Computed properties of SrCu2Ag3 (R3m)

SrCu2Ag3 was modelled from SrAu5 (F-43m; itself a constructed crystal) by replacing Au by Ag, then replacing 40% of the Ag by Cu in an ordered pattern.

How was it computed?
We optimised the atoms and lattice with plane-wave r2SCAN, keeping the symmetry. For comparison we relaxed it with the hybrid HSE06, PBEsol and the machine-learned potential MACE-MPA-0.

Computing times, on virtual CPUs of a shared AMD EPYC server
Method | k-points | One run
r2SCAN | 8×8×8 | 79 s on 1 CPU
PBEsol | 8×8×8 | 52 s on 1 CPU
r2SCAN+SOC | 8×8×8 | 80 s on 2 CPUs
HSE06 | 7×7×7 | 65 s on 6 CPUs
MACE-MPA-0 | n/a | under 1 s on 1 CPU
One run is the wall time to compute the 6-atom cell from scratch, at fixed geometry with those k-points, plus any analysis of its bands, orbitals and charges, which differs between methods.

A machine-learned potential finds that this structure, once disturbed, distorts and gains at least 10 meV per atom. HSE06 tends to make a metal's bands too wide and its moments too large, so a GGA is often nearer to measurement. The density of states is a broadened average over interpolated bands, and can be 20% or more from the value at the Fermi level itself.

Where are the atoms?
The crystal is trigonal (R3m). Its primitive cell in extended XYZ format, in Å:
6
Lattice="0.217 3.7529 3.7529 3.9699 0 3.9699 3.9699 3.9699 0" pbc="T T T"
Sr 7.93 3.98 3.98
Cu 6.003 5.907 5.907
Cu 3.197 4.743 4.743
Ag 5.068 2.872 4.834
Ag 5.068 4.834 2.872
Ag 3.106 2.872 2.872

What is known of its stability?
At 0 K, PBEsol finds a vibration that is very soft or unstable. In r2SCAN it is unstable against its elements.

What does the calculation predict?
Method | Formation energy (eV/atom) | Volume per atom (Å³) | Density of states within 0.4 eV of E_F (states/eV per atom)
r2SCAN | 0.041 | 19.15 | 0.40
HSE06 | −0.004 | 19.89 | 0.36
PBEsol | 0.034 | 18.47 | 0.43
MACE-MPA-0 | 0.012 | 19.98 | n/a

It has no band gap in r2SCAN. It has none in HSE06 either.